Relaxed structures from a DFT study of the reaction RuCl(CO)* → RuCl* + CO* on Al-terminated RuAl(100) precovered with 5.6 C per nm²

They can include metastable forms and reference structures, such as a clean host or a free molecule. Learned potentials proposed many of the starting structures, and made any amorphous part.

A slab (Al48C6Ru36), relaxed in rev-vdW-DF2 with the first 48 atoms held:
90
Lattice="10.7907 0 0 -4.1503 9.9606 0 0 0 25" pbc="T T F"
Al 0 0 6
Al 4.15 0.83 6
Al 8.3 1.66 6
Al 1.66 2.49 6
Al 5.81 3.32 6
Al -0.83 4.15 6
Al 3.32 4.98 6
Al 7.471 5.81 6
Al 0.83 6.64 6
Al 4.98 7.471 6
Al -1.66 8.3 6
Al 2.49 9.131 6
Ru 2.075 0.415 7.496
Ru 6.225 1.245 7.496
Ru -0.415 2.075 7.496
Ru 3.735 2.905 7.496
Ru 7.886 3.735 7.496
Ru 1.245 4.565 7.496
Ru 5.395 5.395 7.496
Ru -1.245 6.225 7.496
Ru 2.905 7.056 7.496
Ru 7.055 7.886 7.496
Ru 0.415 8.716 7.496
Ru 4.565 9.546 7.496
Al 0 0 8.993
Al 4.15 0.83 8.993
Al 8.3 1.66 8.993
Al 1.66 2.49 8.993
Al 5.81 3.32 8.993
Al -0.83 4.15 8.993
Al 3.32 4.98 8.993
Al 7.471 5.81 8.993
Al 0.83 6.64 8.993
Al 4.98 7.471 8.993
Al -1.66 8.3 8.993
Al 2.49 9.131 8.993
Ru 2.075 0.415 10.489
Ru 6.225 1.245 10.489
Ru -0.415 2.075 10.489
Ru 3.735 2.905 10.489
Ru 7.886 3.735 10.489
Ru 1.245 4.565 10.489
Ru 5.395 5.395 10.489
Ru -1.245 6.225 10.489
Ru 2.905 7.056 10.489
Ru 7.055 7.886 10.489
Ru 0.415 8.716 10.489
Ru 4.565 9.546 10.489
Al 10.759 0.013 11.942
Al 1.619 2.46 11.921
Al 7.568 5.801 11.94
Al 4.925 7.54 11.944
Al 4.17 0.785 11.983
Al 8.239 1.693 12.005
Al 5.841 3.328 12.02
Al -0.877 4.109 11.97
Al 3.308 4.972 11.958
Al 0.888 6.655 11.987
Al -1.634 8.314 11.963
Al 2.487 9.114 12.001
Ru 5.441 5.523 13.336
Ru 7.039 7.893 13.344
Ru 2.052 0.44 13.388
Ru 1.227 4.507 13.351
Ru -0.437 2.036 13.489
Ru 3.692 2.849 13.498
Ru -1.15 6.267 13.533
Ru 4.557 9.559 13.555
Ru 6.098 1.302 13.687
Ru 7.866 3.877 13.74
Ru 3 6.901 13.721
Ru 0.382 8.632 13.675
Al 8.302 1.701 14.794
Al 2.522 9.078 14.797
Al -0.73 4.079 14.933
Al 7.578 6.082 14.946
C 4.856 2.347 15.021
C -0.669 7.523 15.002
Al -4.098 9.92 14.965
Al 3.871 0.665 15.084
Al 1.452 2.431 15.126
C 4.508 5.712 15.093
Al 0.963 6.333 15.103
Al 5.09 7.622 15.09
Al 5.83 3.968 15.199
Al 2.952 4.602 15.185
C 1.953 0.594 15.69
C 6.934 7.866 15.657
C 1.074 4.387 15.755
Al -2.083 8.609 15.762
